Relaxed structures from a DFT study of these cases:
- a 2-atom Cu cluster on α-cristobalite SiO2(101) with 4.9 single silanols per nm²
- a single Cu adatom on α-cristobalite SiO2(101) with 4.9 single silanols per nm²
- a 3-atom Cu cluster on α-cristobalite SiO2(101) with 4.9 single silanols per nm²
- a 4-atom Cu cluster on α-cristobalite SiO2(101) with 4.9 single silanols per nm²
- a 5-atom Cu cluster on α-cristobalite SiO2(101) with 4.9 single silanols per nm²
- a 6-atom Cu cluster on α-cristobalite SiO2(101) with 4.9 single silanols per nm²

They can include metastable forms and reference structures, such as a clean host or a free molecule. Learned potentials proposed many of the starting structures, and made any amorphous part.

A slab (CuH16O64Si32, net moment 1 μB), relaxed in r2SCAN+rVV10 with the first 40 atoms held:
113
Lattice="12.8567 0 0 -2.0524 12.6918 0 0 0 26.8" pbc="T T F"
H 7.08 2.814 2
H 3.353 5.987 2
H -0.375 9.16 2
H 8.755 12.333 2
H 1.73 0.184 2.474
H 10.859 3.357 2.474
H 7.132 6.53 2.474
H 3.405 9.703 2.474
O 5.86 1.102 3.332
O 2.133 4.275 3.332
O 11.262 7.448 3.332
O 7.535 10.621 3.332
Si 6.589 2.542 3.355
Si 2.862 5.715 3.355
Si -0.866 8.888 3.355
Si 8.264 12.061 3.355
Si 2.254 0.294 3.843
O 9.267 0.518 3.774
Si 11.383 3.467 3.843
O 5.539 3.691 3.774
Si 7.656 6.64 3.843
O 1.812 6.864 3.774
Si 3.929 9.813 3.843
O 10.941 10.037 3.774
O 0 2.816 3.898
O 9.129 5.989 3.898
O 5.402 9.162 3.898
O 1.675 12.335 3.898
Si 5.232 0.017 4.345
O 2.383 1.84 4.29
Si 1.505 3.19 4.345
O 11.512 5.013 4.29
Si 10.634 6.363 4.345
O 7.785 8.186 4.29
Si 6.907 9.536 4.345
O 4.058 11.359 4.29
O 7.806 2.578 4.414
O 4.078 5.75 4.414
O 0.351 8.923 4.414
O 9.48 12.096 4.414
Si 10.783 11.24 4.847
Si 9.105 1.718 4.852
O 10.406 2.677 4.864
Si 5.377 4.891 4.852
O 6.681 5.846 4.865
Si 1.648 8.064 4.852
O 2.953 9.017 4.864
O -0.775 12.197 4.863
O 5.254 0.663 5.824
O 1.528 3.846 5.818
O 10.631 7.004 5.827
O 6.935 10.157 5.834
O 5.187 4.3 6.343
O 1.425 7.485 6.342
O 10.614 10.659 6.343
O 8.927 1.139 6.351
O 0.04 2.217 7.227
Si 4.601 0.425 7.276
Si 0.849 3.618 7.257
O 9.188 5.399 7.316
Si 9.983 6.813 7.288
O 5.441 8.553 7.286
Si 6.271 9.94 7.287
O 1.782 11.691 7.261
O 3.576 1.628 7.615
O -0.155 4.835 7.592
O 8.988 8.035 7.627
O 5.282 11.18 7.596
Si 9.412 1.357 7.882
Si 5.657 4.526 7.876
Si 1.944 7.683 7.864
Si -1.741 10.916 7.861
O 3.407 7.036 8.039
O 10.883 0.748 8.135
O 7.129 3.9 8.121
O -0.286 10.28 8.128
O 9.531 2.935 8.224
O 5.793 6.096 8.216
O 2.087 9.248 8.234
O -1.612 12.49 8.189
O 5.768 0.459 8.398
Si 12.429 1.148 8.357
O 2.008 3.615 8.386
Si 8.668 4.284 8.365
O 11.166 6.834 8.389
Si 4.933 7.458 8.374
O 7.428 9.953 8.42
Si 1.268 10.631 8.381
Si 3.332 2.762 8.748
Si -0.386 5.95 8.746
O 8.358 0.599 8.846
O 4.605 3.755 8.831
O 0.902 6.923 8.846
Si 8.795 9.167 8.776
O 10.045 10.192 8.829
Si 5.038 12.287 8.754
O -0.197 1.796 9.832
O 5.113 8.104 9.849
O 8.855 4.878 9.897
O 1.49 11.27 9.86
H 0.71 1.756 10.168
O 2.966 2.073 10.177
H 9.768 5.009 10.201
O -0.779 5.235 10.156
O 8.633 8.471 10.232
H 2.393 11.229 10.202
O 4.693 11.56 10.168
H -0.332 4.415 10.392
H 5.14 10.732 10.372
H 3.476 1.309 10.461
H 5.637 7.566 10.485
Cu 7.421 6.004 10.835
H 9.309 8.63 10.894

A slab (CuH16O64Si32, net moment 1 μB), relaxed in r2SCAN+rVV10 with the first 40 atoms held:
113
Lattice="12.8567 0 0 -2.0524 12.6918 0 0 0 26.8" pbc="T T F"
H 7.08 2.814 2
H 3.353 5.987 2
H -0.375 9.16 2
H 8.755 12.333 2
H 1.73 0.184 2.474
H 10.859 3.357 2.474
H 7.132 6.53 2.474
H 3.405 9.703 2.474
O 5.86 1.102 3.332
O 2.133 4.275 3.332
O 11.262 7.448 3.332
O 7.535 10.621 3.332
Si 6.589 2.542 3.355
Si 2.862 5.715 3.355
Si -0.866 8.888 3.355
Si 8.264 12.061 3.355
Si 2.254 0.294 3.843
O 9.267 0.518 3.774
Si 11.383 3.467 3.843
O 5.539 3.691 3.774
Si 7.656 6.64 3.843
O 1.812 6.864 3.774
Si 3.929 9.813 3.843
O 10.941 10.037 3.774
O 0 2.816 3.898
O 9.129 5.989 3.898
O 5.402 9.162 3.898
O 1.675 12.335 3.898
Si 5.232 0.017 4.345
O 2.383 1.84 4.29
Si 1.505 3.19 4.345
O 11.512 5.013 4.29
Si 10.634 6.363 4.345
O 7.785 8.186 4.29
Si 6.907 9.536 4.345
O 4.058 11.359 4.29
O 7.806 2.578 4.414
O 4.078 5.75 4.414
O 0.351 8.923 4.414
O 9.48 12.096 4.414
Si 9.108 1.721 4.847
O 10.408 2.679 4.863
Si 5.378 4.891 4.852
O 6.678 5.851 4.864
Si 1.649 8.064 4.851
O 2.954 9.018 4.865
Si 10.777 11.237 4.852
O -0.775 12.19 4.864
O 5.258 0.637 5.835
O 1.528 3.837 5.824
O 10.657 7.019 5.818
O 6.904 10.176 5.828
O 8.939 1.139 6.342
O 5.199 4.309 6.349
O 1.46 7.472 6.342
O 10.555 10.658 6.342
O 9.172 5.387 7.228
Si 4.595 0.421 7.288
O 0.11 2.17 7.259
Si 0.875 3.597 7.276
Si 9.98 6.788 7.258
O 5.46 8.572 7.316
Si 6.256 9.986 7.289
O 1.715 11.724 7.289
O 3.606 1.661 7.598
O -0.152 4.798 7.614
O 8.974 8.005 7.595
O 5.265 11.209 7.632
Si 9.443 1.393 7.859
Si 5.687 4.527 7.879
Si 1.931 7.697 7.876
Si 11.076 10.854 7.864
O -0.318 10.206 8.039
O 10.9 0.758 8.123
O 7.157 3.918 8.131
O 3.403 7.07 8.117
O 9.572 2.967 8.188
O 5.807 6.106 8.219
O 2.068 9.266 8.217
O -1.636 12.419 8.234
O 5.752 0.437 8.421
Si 12.452 1.11 8.379
O 2.042 3.632 8.398
Si 8.703 4.317 8.357
O 11.139 6.787 8.386
Si 4.942 7.454 8.361
O 7.438 10.003 8.393
Si 1.207 10.628 8.376
Si -0.394 5.932 8.748
Si 8.746 9.122 8.747
O 8.375 0.667 8.828
Si 3.364 2.769 8.754
O 4.633 3.772 8.845
O 0.88 6.925 8.831
O 10.032 10.095 8.845
Si 5.065 12.343 8.78
O 8.932 4.963 9.833
O -0.185 1.751 9.858
O 5.129 8.042 9.896
O 1.386 11.271 9.851
H 0.717 1.707 10.203
O 3.018 2.047 10.17
H 9.836 4.921 10.172
O -0.759 5.242 10.177
H 6.043 8.154 10.207
O 8.354 8.41 10.16
O 4.875 11.678 10.247
H 3.481 1.23 10.388
H 8.813 7.601 10.406
H -0.252 4.475 10.457
H 1.91 10.735 10.487
Cu 3.687 9.146 10.845
H 5.631 11.648 10.836

A slab (CuH16O64Si32, net moment 1 μB), relaxed in r2SCAN+rVV10 with the first 40 atoms held:
113
Lattice="12.8567 0 0 -2.0524 12.6918 0 0 0 26.8" pbc="T T F"
H 7.08 2.814 2
H 3.353 5.987 2
H -0.375 9.16 2
H 8.755 12.333 2
H 1.73 0.184 2.474
H 10.859 3.357 2.474
H 7.132 6.53 2.474
H 3.405 9.703 2.474
O 5.86 1.102 3.332
O 2.133 4.275 3.332
O 11.262 7.448 3.332
O 7.535 10.621 3.332
Si 6.589 2.542 3.355
Si 2.862 5.715 3.355
Si -0.866 8.888 3.355
Si 8.264 12.061 3.355
Si 2.254 0.294 3.843
O 9.267 0.518 3.774
Si 11.383 3.467 3.843
O 5.539 3.691 3.774
Si 7.656 6.64 3.843
O 1.812 6.864 3.774
Si 3.929 9.813 3.843
O 10.941 10.037 3.774
O 0 2.816 3.898
O 9.129 5.989 3.898
O 5.402 9.162 3.898
O 1.675 12.335 3.898
Si 5.232 0.017 4.345
O 2.383 1.84 4.29
Si 1.505 3.19 4.345
O 11.512 5.013 4.29
Si 10.634 6.363 4.345
O 7.785 8.186 4.29
Si 6.907 9.536 4.345
O 4.058 11.359 4.29
O 7.806 2.578 4.414
O 4.078 5.75 4.414
O 0.351 8.923 4.414
O 9.48 12.096 4.414
Si 9.1 1.717 4.849
O 10.409 2.667 4.868
Si 5.38 4.892 4.853
O 6.681 5.849 4.865
Si 1.651 8.065 4.856
O 2.954 9.021 4.864
Si 10.779 11.238 4.853
O -0.775 12.195 4.866
O 5.256 0.667 5.823
O 1.502 3.817 5.833
O 10.666 7.002 5.826
O 6.945 10.181 5.822
O 8.857 1.127 6.331
O 5.209 4.316 6.354
O 1.471 7.505 6.362
O 10.586 10.665 6.352
O 5.521 8.482 7.221
O 1.785 11.66 7.222
Si 4.617 0.387 7.271
O 0.107 2.166 7.326
Si 0.883 3.587 7.304
O 9.287 5.29 7.252
Si 10.029 6.73 7.281
Si 6.288 9.907 7.264
O 8.981 7.913 7.628
O 5.254 11.095 7.615
O 3.585 1.572 7.655
O -0.12 4.791 7.678
Si 9.396 1.292 7.846
Si 5.729 4.519 7.877
Si 1.972 7.702 7.893
Si 11.081 10.847 7.884
O 10.864 0.631 7.969
O 7.199 3.902 8.102
O 3.446 7.084 8.105
O -0.295 10.245 8.093
O 9.56 2.847 8.247
O 5.831 6.08 8.27
O 2.093 9.266 8.289
O -1.67 12.405 8.305
O 5.784 0.408 8.388
Si 12.368 1.074 8.361
O 2.104 3.62 8.368
Si 8.753 4.241 8.376
O 11.19 6.78 8.403
Si 4.991 7.455 8.366
O 7.452 9.927 8.388
Si 1.243 10.635 8.363
Si 3.411 2.755 8.74
O 8.379 0.512 8.835
O 4.693 3.722 8.834
Si -0.345 5.935 8.812
Si 8.765 9.057 8.756
O 10.049 10.04 8.834
Si 5.04 12.223 8.759
O 0.937 6.923 8.856
O 12.479 1.784 9.817
O 8.972 4.892 9.849
O 5.205 8.154 9.823
O 1.417 11.366 9.814
O 3.136 2.086 10.226
H 9.869 4.845 10.208
H 6.092 8.074 10.198
O 8.402 8.38 10.191
H 2.299 11.314 10.206
O 4.685 11.517 10.181
H 3.132 1.118 10.278
O -0.712 5.3 10.254
H 5.046 10.639 10.345
H 8.881 7.588 10.452
H 12.265 1.3 10.617
H -0.059 4.734 10.715
Cu 1.735 3.125 11.323

A slab (CuH16O64Si32, net moment 1 μB), relaxed in r2SCAN+rVV10 with the first 40 atoms held:
113
Lattice="12.8567 0 0 -2.0524 12.6918 0 0 0 26.8" pbc="T T F"
H 7.08 2.814 2
H 3.353 5.987 2
H -0.375 9.16 2
H 8.755 12.333 2
H 1.73 0.184 2.474
H 10.859 3.357 2.474
H 7.132 6.53 2.474
H 3.405 9.703 2.474
O 5.86 1.102 3.332
O 2.133 4.275 3.332
O 11.262 7.448 3.332
O 7.535 10.621 3.332
Si 6.589 2.542 3.355
Si 2.862 5.715 3.355
Si -0.866 8.888 3.355
Si 8.264 12.061 3.355
Si 2.254 0.294 3.843
O 9.267 0.518 3.774
Si 11.383 3.467 3.843
O 5.539 3.691 3.774
Si 7.656 6.64 3.843
O 1.812 6.864 3.774
Si 3.929 9.813 3.843
O 10.941 10.037 3.774
O 0 2.816 3.898
O 9.129 5.989 3.898
O 5.402 9.162 3.898
O 1.675 12.335 3.898
Si 5.232 0.017 4.345
O 2.383 1.84 4.29
Si 1.505 3.19 4.345
O 11.512 5.013 4.29
Si 10.634 6.363 4.345
O 7.785 8.186 4.29
Si 6.907 9.536 4.345
O 4.058 11.359 4.29
O 7.806 2.578 4.414
O 4.078 5.75 4.414
O 0.351 8.923 4.414
O 9.48 12.096 4.414
Si 1.644 8.063 4.847
Si 10.783 11.239 4.849
Si 9.106 1.721 4.856
O 10.408 2.675 4.862
Si 5.377 4.893 4.856
O 6.68 5.849 4.862
O 2.954 9.012 4.866
O -0.774 12.195 4.863
O 5.268 0.655 5.825
O 1.538 3.835 5.821
O 10.669 7.015 5.818
O 6.901 10.14 5.843
O 1.374 7.476 6.323
O 10.608 10.662 6.35
O 8.934 1.164 6.363
O 5.197 4.33 6.36
O 0.123 2.139 7.226
O 9.243 5.318 7.211
Si 4.633 0.386 7.28
Si 0.889 3.565 7.266
Si 10.027 6.731 7.261
Si 6.294 9.924 7.321
O 1.842 11.638 7.251
O 5.531 8.506 7.406
O 3.587 1.567 7.629
O -0.147 4.749 7.623
O 8.997 7.922 7.631
O 5.305 11.139 7.688
Si 1.941 7.631 7.828
Si 9.434 1.366 7.893
Si 5.68 4.517 7.897
O 3.404 6.963 7.889
Si -1.713 10.866 7.865
O 10.907 0.749 8.116
O 7.165 3.921 8.109
O -0.245 10.248 8.079
O 2.11 9.186 8.227
O 9.548 2.93 8.29
O 5.779 6.07 8.325
O -1.622 12.424 8.261
O 5.798 0.433 8.399
Si 12.455 1.11 8.369
O 2.057 3.583 8.383
Si 8.705 4.303 8.363
O 11.187 6.758 8.382
Si 4.869 7.407 8.405
O 7.526 9.969 8.382
Si 1.308 10.579 8.363
Si 8.838 9.099 8.716
Si 3.368 2.713 8.754
O 4.653 3.689 8.833
Si -0.359 5.886 8.758
O 0.926 6.861 8.828
O 10.116 10.062 8.829
Si 5.069 12.29 8.81
O 8.398 0.588 8.857
O -0.181 1.79 9.832
O 8.909 5.046 9.806
O 1.512 11.22 9.843
O 4.688 7.964 9.906
H 0.72 1.739 10.181
O 2.996 2.031 10.185
H 9.799 4.98 10.18
O -0.733 5.197 10.184
H 8.622 7.427 10.24
O 8.582 8.396 10.199
H 2.393 11.13 10.229
O 4.715 11.656 10.258
H 3.474 1.238 10.445
H -0.316 4.357 10.401
H 5.397 8.425 10.397
H 5.362 11.08 10.704
Cu 7.19 9.322 11.302

A slab (CuH16O64Si32, net moment 1 μB), relaxed in r2SCAN+rVV10 with the first 40 atoms held:
113
Lattice="12.8567 0 0 -2.0524 12.6918 0 0 0 26.8" pbc="T T F"
H 7.08 2.814 2
H 3.353 5.987 2
H -0.375 9.16 2
H 8.755 12.333 2
H 1.73 0.184 2.474
H 10.859 3.357 2.474
H 7.132 6.53 2.474
H 3.405 9.703 2.474
O 5.86 1.102 3.332
O 2.133 4.275 3.332
O 11.262 7.448 3.332
O 7.535 10.621 3.332
Si 6.589 2.542 3.355
Si 2.862 5.715 3.355
Si -0.866 8.888 3.355
Si 8.264 12.061 3.355
Si 2.254 0.294 3.843
O 9.267 0.518 3.774
Si 11.383 3.467 3.843
O 5.539 3.691 3.774
Si 7.656 6.64 3.843
O 1.812 6.864 3.774
Si 3.929 9.813 3.843
O 10.941 10.037 3.774
O 0 2.816 3.898
O 9.129 5.989 3.898
O 5.402 9.162 3.898
O 1.675 12.335 3.898
Si 5.232 0.017 4.345
O 2.383 1.84 4.29
Si 1.505 3.19 4.345
O 11.512 5.013 4.29
Si 10.634 6.363 4.345
O 7.785 8.186 4.29
Si 6.907 9.536 4.345
O 4.058 11.359 4.29
O 7.806 2.578 4.414
O 4.078 5.75 4.414
O 0.351 8.923 4.414
O 9.48 12.096 4.414
Si 10.783 11.241 4.847
Si 9.105 1.719 4.855
O 10.406 2.676 4.864
Si 5.377 4.891 4.854
O 6.681 5.846 4.864
Si 1.647 8.064 4.852
O 2.953 9.017 4.864
O -0.774 12.197 4.863
O 5.256 0.659 5.824
O 1.531 3.842 5.818
O 10.634 7 5.828
O 6.944 10.155 5.834
O 1.413 7.495 6.345
O 10.611 10.665 6.345
O 8.922 1.15 6.358
O 5.184 4.311 6.35
O 0.035 2.207 7.218
O 1.771 11.681 7.248
Si 4.596 0.412 7.272
Si 0.847 3.607 7.254
O 9.192 5.364 7.293
Si 9.987 6.778 7.284
O 5.449 8.528 7.259
Si 6.267 9.921 7.278
O 3.572 1.615 7.609
O -0.158 4.824 7.586
O 8.979 7.993 7.627
O 5.269 11.153 7.587
Si 9.392 1.354 7.897
Si 5.641 4.532 7.89
Si 1.924 7.686 7.87
Si -1.758 10.921 7.867
O 3.39 7.047 8.035
O 10.868 0.756 8.148
O 7.115 3.917 8.139
O -0.303 10.288 8.142
O -1.633 12.491 8.209
O 9.497 2.924 8.271
O 5.763 6.098 8.252
O 2.063 9.249 8.254
O 5.761 0.435 8.396
Si 12.415 1.155 8.361
O 2.002 3.6 8.385
Si 8.656 4.292 8.384
O 11.159 6.805 8.392
Si 4.912 7.469 8.373
O 7.421 9.932 8.42
Si 1.252 10.637 8.383
Si 3.325 2.744 8.747
Si -0.389 5.929 8.75
Si 8.792 9.141 8.747
Si 5.025 12.254 8.75
O 8.345 0.566 8.846
O 4.592 3.742 8.834
O 0.888 6.914 8.847
O 10.017 10.188 8.819
O -0.202 1.825 9.827
O 5.073 8.16 9.832
O 1.483 11.306 9.85
O 8.85 4.941 9.886
H 0.708 1.788 10.156
O 2.955 2.035 10.166
H 9.764 5.03 10.2
O -0.766 5.196 10.153
O 8.694 8.359 10.183
H 2.386 11.259 10.192
O 4.684 11.502 10.152
H -0.371 4.337 10.337
H 5.011 10.601 10.267
H 3.395 1.209 10.388
H 5.691 7.675 10.449
Cu 7.559 6.469 10.663
H 8.728 8.871 10.998

A slab (CuH16O64Si32, net moment 1 μB), relaxed in PBEsol with the first 40 atoms held:
113
Lattice="12.8567 0 0 -2.0524 12.6918 0 0 0 26.8" pbc="T T F"
H 7.08 2.814 2
H 3.353 5.987 2
H -0.375 9.16 2
H 8.755 12.333 2
H 1.73 0.184 2.474
H 10.859 3.357 2.474
H 7.132 6.53 2.474
H 3.405 9.703 2.474
O 5.86 1.102 3.332
O 2.133 4.275 3.332
O 11.262 7.448 3.332
O 7.535 10.621 3.332
Si 6.589 2.542 3.355
Si 2.862 5.715 3.355
Si -0.866 8.888 3.355
Si 8.264 12.061 3.355
Si 2.254 0.294 3.843
O 9.267 0.518 3.774
Si 11.383 3.467 3.843
O 5.539 3.691 3.774
Si 7.656 6.64 3.843
O 1.812 6.864 3.774
Si 3.929 9.813 3.843
O 10.941 10.037 3.774
O 0 2.816 3.898
O 9.129 5.989 3.898
O 5.402 9.162 3.898
O 1.675 12.335 3.898
Si 5.232 0.017 4.345
O 2.383 1.84 4.29
Si 1.505 3.19 4.345
O 11.512 5.013 4.29
Si 10.634 6.363 4.345
O 7.785 8.186 4.29
Si 6.907 9.536 4.345
O 4.058 11.359 4.29
O 7.806 2.578 4.414
O 4.078 5.75 4.414
O 0.351 8.923 4.414
O 9.48 12.096 4.414
Si 9.109 1.721 4.871
O 10.416 2.676 4.879
Si 5.379 4.891 4.872
O 6.686 5.849 4.88
Si 1.646 8.061 4.863
O 2.96 9.012 4.883
Si 10.786 11.238 4.866
O -0.767 12.197 4.881
O 5.27 0.653 5.835
O 1.541 3.838 5.827
O 10.672 7.015 5.826
O 6.897 10.128 5.859
O 8.938 1.184 6.398
O 5.198 4.337 6.39
O 1.366 7.49 6.353
O 10.615 10.679 6.384
O 0.112 2.131 7.234
O 9.218 5.315 7.218
Si 4.625 0.378 7.291
Si 0.879 3.564 7.274
Si 10.012 6.731 7.268
Si 6.282 9.914 7.343
O 1.837 11.621 7.264
O 5.504 8.499 7.436
O 3.563 1.559 7.627
O -0.171 4.75 7.615
O 8.975 7.932 7.619
O 5.295 11.146 7.699
Si 9.417 1.391 7.944
Si 5.657 4.522 7.945
Si 1.911 7.635 7.878
Si -1.729 10.883 7.919
O 3.375 6.957 7.956
O 10.893 0.778 8.203
O 7.147 3.934 8.19
O -0.257 10.273 8.17
O 2.087 9.187 8.308
O -1.644 12.44 8.343
O 5.784 0.446 8.425
Si 12.45 1.145 8.428
O 9.531 2.954 8.367
O 2.044 3.599 8.402
Si 8.691 4.338 8.418
O 5.753 6.074 8.396
O 11.164 6.769 8.406
O 7.508 9.969 8.422
Si 1.307 10.601 8.427
Si 4.842 7.419 8.471
Si 8.822 9.083 8.743
Si 3.342 2.694 8.773
Si -0.392 5.866 8.777
Si 5.052 12.287 8.837
O 8.381 0.596 8.905
O 4.633 3.67 8.878
O 0.893 6.85 8.878
O 10.099 10.058 8.876
O 8.934 5.129 9.841
O -0.141 1.874 9.87
O 1.559 11.288 9.888
O 4.672 7.993 9.972
H 0.796 1.842 10.168
O 2.929 1.979 10.188
O -0.8 5.134 10.184
H 9.86 5.076 10.167
H 8.604 7.347 10.21
O 8.57 8.333 10.215
H 2.48 11.23 10.221
H -0.471 4.224 10.313
O 4.674 11.637 10.283
H 3.322 1.105 10.369
H 5.423 8.442 10.453
H 5.307 11.004 10.7
Cu 7.162 9.244 11.297

A slab (CuH16O64Si32, net moment 1 μB), relaxed in rev-vdW-DF2 with the first 40 atoms held:
113
Lattice="12.8567 0 0 -2.0524 12.6918 0 0 0 26.8" pbc="T T F"
H 7.08 2.814 2
H 3.353 5.987 2
H -0.375 9.16 2
H 8.755 12.333 2
H 1.73 0.184 2.474
H 10.859 3.357 2.474
H 7.132 6.53 2.474
H 3.405 9.703 2.474
O 5.86 1.102 3.332
O 2.133 4.275 3.332
O 11.262 7.448 3.332
O 7.535 10.621 3.332
Si 6.589 2.542 3.355
Si 2.862 5.715 3.355
Si -0.866 8.888 3.355
Si 8.264 12.061 3.355
Si 2.254 0.294 3.843
O 9.267 0.518 3.774
Si 11.383 3.467 3.843
O 5.539 3.691 3.774
Si 7.656 6.64 3.843
O 1.812 6.864 3.774
Si 3.929 9.813 3.843
O 10.941 10.037 3.774
O 0 2.816 3.898
O 9.129 5.989 3.898
O 5.402 9.162 3.898
O 1.675 12.335 3.898
Si 5.232 0.017 4.345
O 2.383 1.84 4.29
Si 1.505 3.19 4.345
O 11.512 5.013 4.29
Si 10.634 6.363 4.345
O 7.785 8.186 4.29
Si 6.907 9.536 4.345
O 4.058 11.359 4.29
O 7.806 2.578 4.414
O 4.078 5.75 4.414
O 0.351 8.923 4.414
O 9.48 12.096 4.414
Si 9.107 1.717 4.875
O 10.417 2.676 4.89
Si 5.378 4.888 4.876
O 6.688 5.849 4.89
Si 1.645 8.059 4.868
O 2.962 9.013 4.893
Si 10.784 11.235 4.87
O -0.766 12.196 4.891
O 5.269 0.662 5.836
O 1.54 3.845 5.83
O 10.668 7.023 5.829
O 6.904 10.147 5.855
O 8.923 1.152 6.391
O 5.187 4.311 6.386
O 1.363 7.467 6.352
O 10.599 10.654 6.38
O 0.123 2.126 7.242
O 9.239 5.31 7.234
Si 4.623 0.386 7.296
Si 0.881 3.568 7.281
Si 10.018 6.738 7.28
Si 6.285 9.925 7.339
O 1.843 11.621 7.27
O 5.527 8.493 7.421
O 3.554 1.564 7.64
O -0.177 4.749 7.632
O 8.968 7.929 7.648
O 5.275 11.141 7.701
Si 9.441 1.351 7.929
Si 5.686 4.494 7.932
O 3.409 6.922 7.92
Si 1.944 7.612 7.868
Si -1.71 10.851 7.906
O 10.915 0.706 8.147
O 7.173 3.872 8.139
O -0.241 10.207 8.116
O 9.585 2.921 8.333
O 2.139 9.172 8.278
O -1.586 12.416 8.313
O 5.784 0.457 8.434
Si 12.465 1.101 8.409
O 2.048 3.609 8.415
Si 8.714 4.29 8.404
O 5.812 6.054 8.364
O 11.179 6.784 8.416
Si 4.878 7.389 8.442
O 7.508 9.988 8.427
Si 1.316 10.565 8.406
Si 3.349 2.705 8.789
Si -0.378 5.877 8.794
Si 8.818 9.096 8.763
Si 5.053 12.29 8.844
O 8.4 0.58 8.91
O 4.654 3.67 8.887
O 0.926 6.843 8.884
O 10.111 10.057 8.886
O -0.18 1.804 9.877
O 8.905 5.042 9.857
O 1.517 11.229 9.891
O 4.692 7.95 9.952
H 0.735 1.759 10.224
O 2.949 2.004 10.219
H 9.809 4.987 10.229
O -0.777 5.163 10.216
O 8.557 8.371 10.248
H 8.594 7.391 10.272
H 2.413 11.148 10.272
O 4.681 11.644 10.299
H 3.389 1.167 10.447
H -0.403 4.28 10.392
H 5.431 8.36 10.465
H 5.336 11.069 10.752
Cu 7.183 9.281 11.471

A slab (Cu2H16O64Si32), relaxed in r2SCAN+rVV10 with the first 40 atoms held:
114
Lattice="12.8567 0 0 -2.0524 12.6918 0 0 0 26.8" pbc="T T F"
H 7.08 2.814 2
H 3.353 5.987 2
H -0.375 9.16 2
H 8.755 12.333 2
H 1.73 0.184 2.474
H 10.859 3.357 2.474
H 7.132 6.53 2.474
H 3.405 9.703 2.474
O 5.86 1.102 3.332
O 2.133 4.275 3.332
O 11.262 7.448 3.332
O 7.535 10.621 3.332
Si 6.589 2.542 3.355
Si 2.862 5.715 3.355
Si -0.866 8.888 3.355
Si 8.264 12.061 3.355
Si 2.254 0.294 3.843
O 9.267 0.518 3.774
Si 11.383 3.467 3.843
O 5.539 3.691 3.774
Si 7.656 6.64 3.843
O 1.812 6.864 3.774
Si 3.929 9.813 3.843
O 10.941 10.037 3.774
O 0 2.816 3.898
O 9.129 5.989 3.898
O 5.402 9.162 3.898
O 1.675 12.335 3.898
Si 5.232 0.017 4.345
O 2.383 1.84 4.29
Si 1.505 3.19 4.345
O 11.512 5.013 4.29
Si 10.634 6.363 4.345
O 7.785 8.186 4.29
Si 6.907 9.536 4.345
O 4.058 11.359 4.29
O 7.806 2.578 4.414
O 4.078 5.75 4.414
O 0.351 8.923 4.414
O 9.48 12.096 4.414
Si 1.654 8.066 4.848
Si 10.78 11.236 4.85
Si 9.105 1.72 4.853
O 10.41 2.672 4.867
Si 5.373 4.891 4.853
O 6.68 5.842 4.866
O 2.953 9.025 4.863
O -0.778 12.197 4.866
O 5.265 0.667 5.82
O 1.484 3.838 5.826
O 10.673 6.983 5.834
O 6.934 10.178 5.825
O 5.139 4.313 6.343
O 1.485 7.484 6.341
O 10.591 10.641 6.341
O 8.923 1.146 6.356
O 5.527 8.486 7.248
O 1.731 11.708 7.216
Si 4.588 0.42 7.258
O 0.072 2.207 7.311
Si 0.855 3.635 7.296
O 9.198 5.342 7.255
Si 10.011 6.744 7.285
Si 6.284 9.917 7.275
O 3.575 1.63 7.594
O 8.998 7.967 7.595
O 5.253 11.113 7.62
O -0.152 4.828 7.688
Si 9.382 1.35 7.895
Si 5.669 4.491 7.864
Si 1.983 7.724 7.864
Si 11.089 10.842 7.868
O 7.138 3.845 8.007
O 10.86 0.733 8.147
O 3.445 7.089 8.114
O -0.294 10.241 8.106
O 2.125 9.298 8.201
O -1.651 12.423 8.207
Si 12.411 1.085 8.345
O 9.512 2.91 8.291
O 5.812 6.051 8.258
Si 1.25 10.644 8.347
O 5.745 0.415 8.39
O 2.054 3.64 8.377
Si 8.653 4.284 8.359
O 11.15 6.765 8.431
Si 4.994 7.439 8.376
O 7.451 9.953 8.397
Si 3.346 2.75 8.743
O 8.338 0.553 8.836
O 4.645 3.708 8.849
Si -0.339 5.983 8.831
O 0.911 7.004 8.819
Si 8.77 9.08 8.75
O 10.041 10.083 8.836
Si 5.013 12.247 8.754
O 8.803 5.004 9.804
O 5.216 8.107 9.845
O 1.456 11.315 9.817
O -0.212 1.662 9.888
O 2.927 2.021 10.142
H 0.712 1.807 10.159
H 6.114 8.048 10.198
O 8.43 8.354 10.166
H 2.347 11.245 10.186
O 4.659 11.55 10.181
O -0.386 5.405 10.33
H 8.842 7.498 10.333
H 3.36 1.191 10.366
H 5.099 10.723 10.401
H 9.21 4.469 10.528
H 11.713 4.906 10.688
Cu 11.318 2.65 10.929
Cu 10.05 3.712 12.378
